Relaxed crystal structures

HfGe2F8 (C2/m), relaxed in r2SCAN+rVV10:
{"group": "C2/m", "cell": {"a": 9.212, "b": 7.24, "c": 5.093, "beta": 104.22}, "sites": [["Hf", "2a", 0, 0, 0], ["Ge", "4i", 0.3565, 0, 0.7154], ["F", "4i", 0.1309, 0, 0.7346], ["F", "4i", 0.3843, 0, 0.0846], ["F", "8j", 0.1279, 0.1963, 0.218]]}

Pb2HfF8 (C2/m), relaxed in r2SCAN+rVV10:
{"group": "C2/m", "cell": {"a": 10.479, "b": 7.717, "c": 4.766, "beta": 108.76}, "sites": [["Pb", "4i", 0.3433, 0, 0.6499], ["Hf", "2a", 0, 0, 0], ["F", "4i", 0.1212, 0, 0.7561], ["F", "4i", 0.4171, 0, 0.1804], ["F", "8j", 0.1208, 0.1836, 0.2505]]}

HfSn2F8 (C2/m), relaxed in r2SCAN+rVV10:
{"group": "C2/m", "cell": {"a": 9.391, "b": 7.44, "c": 5.437, "beta": 105.53}, "sites": [["Hf", "2a", 0, 0, 0], ["Sn", "4i", 0.3624, 0, 0.6987], ["F", "4i", 0.1253, 0, 0.7538], ["F", "4i", 0.3922, 0, 0.0929], ["F", "8j", 0.126, 0.1922, 0.2092]]}

Ca2HfF8 (C2/m), relaxed in r2SCAN+rVV10:
{"group": "C2/m", "cell": {"a": 9.669, "b": 7.318, "c": 4.533, "beta": 108.39}, "sites": [["Hf", "2a", 0, 0, 0], ["Ca", "4i", 0.3449, 0, 0.641], ["F", "4i", 0.1273, 0, 0.7353], ["F", "4i", 0.4104, 0, 0.1934], ["F", "8j", 0.1365, 0.1896, 0.2567]]}

Pb2HfF8 (C2/m), relaxed in r2SCAN:
{"group": "C2/m", "cell": {"a": 10.549, "b": 7.759, "c": 4.809, "beta": 108.81}, "sites": [["Pb", "4i", 0.3441, 0, 0.6554], ["Hf", "2a", 0, 0, 0], ["F", "4i", 0.123, 0, 0.7638], ["F", "4i", 0.4182, 0, 0.1796], ["F", "8j", 0.1185, 0.1832, 0.2516]]}

ZrSn2F8 (P-1), relaxed in r2SCAN+rVV10:
{"group": "P-1", "cell": {"a": 5.429, "b": 6.694, "c": 5.169, "alpha": 108.84, "beta": 93.89, "gamma": 74.88}, "sites": [["Zr", "1a", 0, 0, 0], ["Sn", "2i", 0.3848, 0.3432, 0.6848], ["F", "2i", 0.1481, 0.1223, 0.7554], ["F", "2i", 0.3024, 0.4839, 0.1001], ["F", "2i", 0.9072, 0.2949, 0.2852], ["F", "2i", 0.344, 0.9224, 0.1699]]}
